Relaxed structures: C2/c SrSiO3(11-1) on R-3m Sr3V2O8(01-12)

1 cell of SrSiO3(11-1) on 2 of Sr3V2O8(01-12), with [1-10] along [01-1-1]; the film is strained by +4.9% and +1.9% in the plane and −2.0% along its normal. The learned potential PET-MAD placed the film on the substrate, for up to three pairs of terminations. DFT then relaxed up to 6 Å on each side of the interface, with the rest of the substrate held and the rest of the film rigid, and the same atoms of each slab alone.

The interface (152 O, 24 Si, 54 Sr and 20 V atoms), relaxed in r2SCAN+rVV10:
250
Lattice="0 7.4446 0 -11.1574 0 0 0 0 60.48" pbc="T T F"
O -8.798 3.59 7.599
O -3.219 3.59 7.599
Sr -11.07 2.87 8.245
Sr -5.492 2.87 8.245
O -8.986 6.241 8.368
O -3.407 6.241 8.368
V -8.486 4.713 8.824
V -2.908 4.713 8.824
O -6.812 4.606 9.373
O -1.233 4.606 9.373
O -6.856 1.287 9.639
O -1.277 1.287 9.639
O -9.762 1.446 9.758
O -4.183 1.446 9.758
Sr -10.905 6.611 9.951
Sr -5.327 6.611 9.951
O -9.599 4.33 10.115
O -4.02 4.33 10.115
V -8.289 1.159 10.572
V -2.71 1.159 10.572
O -8.42 7.092 11.351
O -2.842 7.092 11.351
Sr -11.125 2.867 11.595
Sr -5.547 2.867 11.595
O -8.168 2.358 11.795
O -2.589 2.358 11.795
O -5.645 5.378 12.136
O -0.067 5.378 12.136
Sr -8.352 4.876 12.382
Sr -2.774 4.876 12.382
O -11.12 0.682 12.61
O -5.542 0.682 12.61
V -5.579 6.603 13.336
V 0 6.603 13.336
O -9.762 3.368 13.994
O -6.974 3.368 13.994
O -4.183 3.368 13.994
O -1.395 3.368 13.994
Sr -8.368 1.174 14.155
Sr -2.789 1.174 14.155
O -9.762 6.424 14.315
O -6.974 6.424 14.315
O -4.183 6.424 14.315
O -1.395 6.424 14.315
V -5.579 3.189 14.974
V 0 3.189 14.974
O -5.579 1.658 15.709
O 0 1.658 15.709
Sr -8.368 4.953 15.914
Sr -2.789 4.953 15.914
O -5.579 4.414 16.174
O 0 4.414 16.174
O -8.368 0.024 16.492
O -2.789 0.024 16.492
Sr -5.579 6.93 16.751
Sr 0 6.93 16.751
O -8.368 2.78 16.956
O -2.789 2.78 16.956
V -8.368 1.248 17.692
V -2.789 1.248 17.692
O -9.764 5.458 18.35
O -6.973 5.458 18.35
O -4.185 5.458 18.35
O -1.394 5.458 18.35
Sr -5.579 3.264 18.511
Sr 0 3.264 18.511
O -9.764 1.07 18.671
O -6.973 1.07 18.671
O -4.185 1.07 18.671
O -1.394 1.07 18.671
V -8.368 5.28 19.329
V -2.789 5.28 19.329
O -8.368 3.748 20.064
O -2.789 3.748 20.064
Sr -5.579 7.043 20.27
Sr 0 7.043 20.27
O -8.368 6.504 20.529
O -2.789 6.504 20.529
O -5.579 2.114 20.848
O 0 2.114 20.848
Sr -8.368 1.576 21.107
Sr -2.789 1.576 21.107
O -5.579 4.87 21.312
O 0 4.87 21.312
V -5.579 3.339 22.047
V 0 3.339 22.047
O -9.762 0.104 22.706
O -6.974 0.104 22.706
O -4.183 0.104 22.706
O -1.395 0.104 22.706
Sr -8.368 5.354 22.866
Sr -2.789 5.354 22.866
O -9.762 3.16 23.027
O -6.974 3.16 23.027
O -4.183 3.16 23.027
O -1.395 3.16 23.027
V -5.579 7.37 23.685
V 0 7.37 23.685
O -11.152 5.814 24.337
O -5.609 5.836 24.371
Sr -8.375 1.546 24.561
Sr -2.759 1.676 24.622
O -11.054 1.126 24.919
O -5.739 1.128 24.909
O -2.743 4.198 25.135
O -8.215 3.996 25.296
Sr -5.554 3.695 25.409
Sr -0.063 3.686 25.479
O -2.935 6.923 25.598
O -8.517 6.787 25.719
V -2.786 5.4 26.36
V -8.335 5.256 26.474
O -4.136 2.262 26.811
O -1.319 1.998 27.142
Sr -5.363 7.381 27.114
O -1.307 5.204 27.174
O -9.763 4.932 27.33
O -4.212 5.145 27.258
Sr -10.937 7.297 27.297
O -6.894 5.238 27.394
V -2.869 1.94 27.932
O -9.585 1.797 28.187
O -6.713 1.612 28.293
O -3.333 0.474 28.612
Sr -0.197 3.708 28.978
Sr -5.5 3.811 28.96
V -8.182 1.84 29.203
O -2.869 3.042 29.216
O -11.091 6.227 29.528
O -7.965 3.421 29.815
O -8.286 0.693 30.484
O -0.715 1.141 30.703
Si -0.806 6.899 30.686
O -2.343 6.556 30.899
Sr -3.385 1.346 31.095
O -4.794 4.126 31.235
Sr -8.98 5.379 31.159
O -10.516 3.335 31.376
Si -0.375 2.24 31.933
O -0.04 6.351 32.054
O -1.792 2.773 32.497
Si -5.713 3.753 32.472
O -7.254 4.181 32.541
O -5.591 2.079 32.647
Sr -8.257 1.719 32.854
Sr -2.724 5.276 32.876
O -10.834 1.299 33.127
O -3.786 0.255 33.362
O -9.158 6.755 33.539
Si -10.724 7.085 33.451
O -5.004 4.402 33.832
Si -5.07 1.05 33.885
O -6.382 0.311 34.407
O -0.664 6.731 34.551
Sr -7.417 5.492 34.776
Sr -1.848 1.647 34.867
O -8.528 2.868 35.025
O -4.571 2.104 35.085
Si -4.487 3.766 35.294
O -2.932 4.14 35.368
O -0.019 2.868 36.063
Si -9.621 3.237 36.128
O -9.56 4.901 36.348
O -5.598 4.166 36.373
Sr -1.104 5.338 36.55
Sr -6.687 1.53 36.691
O -2.185 0.413 36.913
O -7.776 6.698 37.038
O -9.059 2.558 37.551
Si -9.081 5.944 37.572
O -4.817 0.448 37.948
Si -3.272 0.039 38.018
O -10.387 6.703 38.109
O -3.187 5.818 38.221
Sr -0.291 1.629 38.493
Sr -5.868 5.355 38.492
O -8.549 4.884 38.766
O -1.346 4.005 38.878
O -6.921 2.806 39.036
Si -8.466 3.217 38.968
O -2.682 0.7 39.435
Si -2.654 4.761 39.417
O -3.957 4.001 39.949
O -9.55 2.849 40.077
Sr -5.052 1.727 40.294
Sr -10.633 5.362 40.435
O -2.179 5.803 40.641
O -6.134 6.545 40.614
Si -2.115 0.023 40.856
O -0.559 0.39 40.917
O -8.787 6.553 41.646
Si -7.232 6.922 41.711
O -7.171 1.142 41.93
O -3.209 0.406 41.955
Sr -9.872 1.578 42.133
Sr -4.299 5.215 42.274
O -10.953 4.098 42.496
O -5.387 2.939 42.621
O -6.67 6.243 43.133
Si -6.693 2.184 43.154
O -2.428 4.133 43.531
Si -0.883 3.725 43.601
O -7.998 2.943 43.692
O -0.798 2.059 43.804
Sr -3.48 1.596 44.075
Sr -9.06 5.314 44.075
O -6.16 1.125 44.348
O -10.115 0.246 44.461
O -4.533 6.491 44.619
Si -6.077 6.903 44.55
Si -0.265 1.001 44.999
O -0.293 4.386 45.018
O -1.568 0.242 45.532
O -7.161 6.534 45.659
Sr -2.663 5.413 45.877
Sr -8.245 1.603 46.018
O -10.947 2.044 46.224
O -3.745 2.785 46.197
Si -10.884 3.709 46.439
O -9.328 4.076 46.499
O -6.363 2.787 47.291
Si -4.812 3.163 47.334
O -0.839 4.053 47.532
O -4.732 4.836 47.534
Sr -7.497 5.258 47.695
O -8.749 0.259 47.895
Sr -1.915 1.452 47.868
O -2.986 6.692 48.166
Si -4.25 5.898 48.731
O -4.173 2.551 48.761
Si -9.687 7.369 49.121
O -0.109 0.271 49.23
O -9.585 5.709 49.318
O -5.569 6.604 49.309
Sr -1.01 5.166 49.589
O -3.617 4.924 49.947
Sr -6.583 1.599 49.951
O -7.74 3.971 50.08
Si -3.684 3.249 50.212
O -8.972 0.601 50.446
O -2.16 2.787 50.402
Si -9.103 4.687 50.56
O -10.42 3.855 50.864
O -4.882 3.054 51.231
Sr -0.045 1.739 51.411
Sr -6.093 5.332 51.419
O -8.667 5.696 51.787
O -6.995 0.162 52.025
Si -8.581 7.373 51.979
O -9.737 0.507 52.874

The strained slab of C2/c SrSiO3(11-1) alone (72 O, 24 Si and 24 Sr atoms), relaxed in r2SCAN+rVV10:
120
Lattice="0 7.4446 0 -11.1574 0 0 0 0 38.4" pbc="T T F"
O -10.782 6.411 7.612
O -2.351 6.777 8.488
Si -0.763 7.003 8.523
O -0.659 1.234 8.714
Sr -3.238 1.613 9.055
Sr -9.29 5.211 9.075
O -4.433 3.895 9.265
O -10.066 3.087 9.627
Si -0.227 2.251 9.934
O -7.169 4.151 10.084
O -0.358 6.342 10.055
Si -5.642 3.693 10.274
O -1.595 2.963 10.412
O -5.705 2.022 10.546
Sr -2.753 5.337 10.555
Sr -8.31 1.773 10.893
O -3.746 0.346 11.182
O -10.898 1.232 11.176
O -9.213 6.673 11.252
Si -10.793 7.02 11.374
O -5.159 4.388 11.727
Si -5.073 1.044 11.757
O -6.338 0.243 12.319
Sr -7.416 5.481 12.625
O -0.563 6.688 12.61
Sr -1.837 1.676 12.79
O -8.492 2.888 12.95
O -4.597 2.108 12.954
Si -4.519 3.779 13.153
O -2.966 4.158 13.191
O -0.008 2.863 13.978
Si -9.61 3.231 14.043
O -5.587 4.16 14.287
O -9.549 4.896 14.262
Sr -1.093 5.332 14.465
Sr -6.677 1.524 14.605
O -2.174 0.407 14.828
O -7.765 6.692 14.953
O -9.048 2.552 15.465
Si -9.071 5.938 15.486
Si -3.261 0.034 15.933
O -4.806 0.443 15.863
O -10.377 6.697 16.023
O -3.176 5.813 16.136
Sr -0.28 1.623 16.407
Sr -5.858 5.35 16.406
O -8.538 4.879 16.68
O -1.336 3.999 16.793
Si -8.455 3.212 16.882
O -6.911 2.801 16.951
O -2.671 0.695 17.349
Si -2.643 4.755 17.331
O -3.946 3.996 17.864
O -9.539 2.844 17.991
Sr -5.041 1.722 18.209
Sr -10.623 5.356 18.35
O -6.123 6.539 18.528
O -2.168 5.798 18.556
Si -2.104 0.018 18.771
O -0.548 0.385 18.831
O -8.777 6.548 19.56
Si -7.221 6.917 19.626
O -7.16 1.136 19.845
O -3.198 0.401 19.87
Sr -9.862 1.573 20.047
Sr -4.288 5.21 20.188
O -10.942 4.093 20.41
O -5.377 2.933 20.535
O -6.659 6.238 21.048
Si -6.682 2.179 21.069
O -2.417 4.128 21.445
Si -0.872 3.719 21.515
O -7.988 2.938 21.606
O -0.788 2.054 21.718
Sr -3.469 1.591 21.989
Sr -9.049 5.309 21.99
O -6.15 1.119 22.263
O -10.104 0.24 22.375
O -4.522 6.486 22.533
Si -6.066 6.897 22.465
Si -0.254 0.996 22.914
O -0.282 4.38 22.932
O -1.557 0.236 23.446
O -7.15 6.529 23.574
Sr -2.652 5.407 23.792
Sr -8.234 1.597 23.932
O -10.936 2.039 24.138
O -3.734 2.78 24.111
Si -10.873 3.703 24.354
O -9.317 4.07 24.414
O -6.352 2.782 25.206
Si -4.801 3.158 25.249
O -0.828 4.048 25.447
O -4.721 4.83 25.449
Sr -7.486 5.253 25.61
O -8.738 0.254 25.809
Sr -1.904 1.447 25.782
O -2.975 6.686 26.081
Si -4.239 5.893 26.645
O -4.162 2.546 26.676
Si -9.676 7.363 27.036
O -0.098 0.266 27.144
O -9.574 5.704 27.232
O -5.558 6.598 27.224
Sr -1 5.16 27.503
Sr -6.572 1.593 27.865
O -3.606 4.918 27.861
O -7.729 3.966 27.995
Si -3.673 3.243 28.127
O -2.149 2.782 28.317
O -8.962 0.595 28.361
Si -9.092 4.682 28.475
O -10.409 3.85 28.779
O -4.871 3.048 29.145
Sr -0.034 1.733 29.326
Sr -6.082 5.327 29.334
O -8.656 5.69 29.701
O -6.984 0.156 29.94
Si -8.57 7.367 29.894
O -9.726 0.501 30.788
